Relaxed surfaces of Th2Au3 (P4/mbm)

Miller indices refer to the conventional cell with roughly a = 8.0 Å, c = 3.9 Å. A slab's termination, or an adsorbate's site, needn't be the most stable one. Unless it was free, the lattice is the bulk crystal's, which may come from another functional.

A (201) slab with H added as an adsorbate (18 Au, 1 H and 12 Th atoms), relaxed in RPBE with the first 16 atoms held:
31
Lattice="7.9609 0 0 0 11.335 0 0 0 22.7358" pbc="T T F"
Au 6.877 2.253 6.621
Au 5.064 7.921 6.621
Th 5.176 4.679 7.106
Th 6.765 10.347 7.106
Au 1.137 0.783 7.82
Au 3.967 1.922 7.812
Th 1.423 3.841 7.789
Au 2.844 6.45 7.82
Au 0.013 7.59 7.812
Th 2.557 9.508 7.789
Au 6.943 5.099 9.393
Au 4.998 10.767 9.393
Th 6.561 1.965 9.698
Th 5.381 7.633 9.698
Au 3.98 4.384 10.118
Au 0 10.052 10.118
Th 2.559 1.136 10.541
Th 1.45 6.84 10.557
Au 1.053 3.764 10.876
Au 2.96 9.424 10.96
Au 6.888 7.903 12.28
Au 0.02 1.311 12.367
Au 5.106 2.293 12.37
Au 4.035 6.846 12.426
Th 6.581 4.887 12.46
Th 5.469 10.58 12.56
Th 2.83 4.08 13.16
Th 1.074 9.796 13.269
Au 2.88 0.841 13.58
Au 1.117 6.502 13.639
H 7.043 10.357 14.19

A (201) slab with CO added as an adsorbate (18 Au, 1 C, 1 O and 12 Th atoms), relaxed in RPBE with the first 16 atoms held:
32
Lattice="7.9609 0 0 0 11.335 0 0 0 22.7358" pbc="T T F"
Au 6.877 2.253 6.621
Au 5.064 7.921 6.621
Th 5.176 4.679 7.106
Th 6.765 10.347 7.106
Au 1.137 0.783 7.82
Au 3.967 1.922 7.812
Th 1.423 3.841 7.789
Au 2.844 6.45 7.82
Au 0.013 7.59 7.812
Th 2.557 9.508 7.789
Au 6.943 5.099 9.393
Au 4.998 10.767 9.393
Th 6.561 1.965 9.698
Th 5.381 7.633 9.698
Au 3.98 4.384 10.118
Au 0 10.052 10.118
Th 1.439 6.786 10.547
Th 2.556 1.19 10.562
Au 2.927 9.436 10.87
Au 1.014 3.741 10.952
Au 5.041 2.222 12.305
Au 6.829 7.967 12.343
Au 7.918 1.196 12.433
Au 3.958 7.014 12.391
Th 5.383 10.566 12.44
Th 6.394 4.904 12.672
Th 1.136 9.766 13.145
Th 2.853 4.087 13.477
Au 2.881 0.779 13.649
Au 1.1 6.574 13.553
C 5.02 4.624 14.512
O 4.12 4.406 15.398

A (201) slab (18 Au and 12 Th atoms), relaxed in RPBE with the first 16 atoms held:
30
Lattice="7.9609 0 0 0 11.335 0 0 0 22.7358" pbc="T T F"
Au 6.877 2.253 6.621
Au 5.064 7.921 6.621
Th 5.176 4.679 7.106
Th 6.765 10.347 7.106
Au 1.137 0.783 7.82
Au 3.967 1.922 7.812
Th 1.423 3.841 7.789
Au 2.844 6.45 7.82
Au 0.013 7.59 7.812
Th 2.557 9.508 7.789
Au 6.943 5.099 9.393
Au 4.998 10.767 9.393
Th 6.561 1.965 9.698
Th 5.381 7.633 9.698
Au 3.98 4.384 10.118
Au 0 10.052 10.118
Th 2.56 1.165 10.549
Th 1.419 6.831 10.547
Au 1.024 3.748 10.896
Au 2.962 9.411 10.897
Au 7.938 1.223 12.433
Au 5.112 2.345 12.409
Au 4.004 6.869 12.431
Au 6.824 8.003 12.412
Th 6.544 4.95 12.455
Th 5.404 10.624 12.451
Th 2.801 4.118 13.164
Th 1.175 9.792 13.158
Au 2.892 0.879 13.624
Au 1.092 6.548 13.621
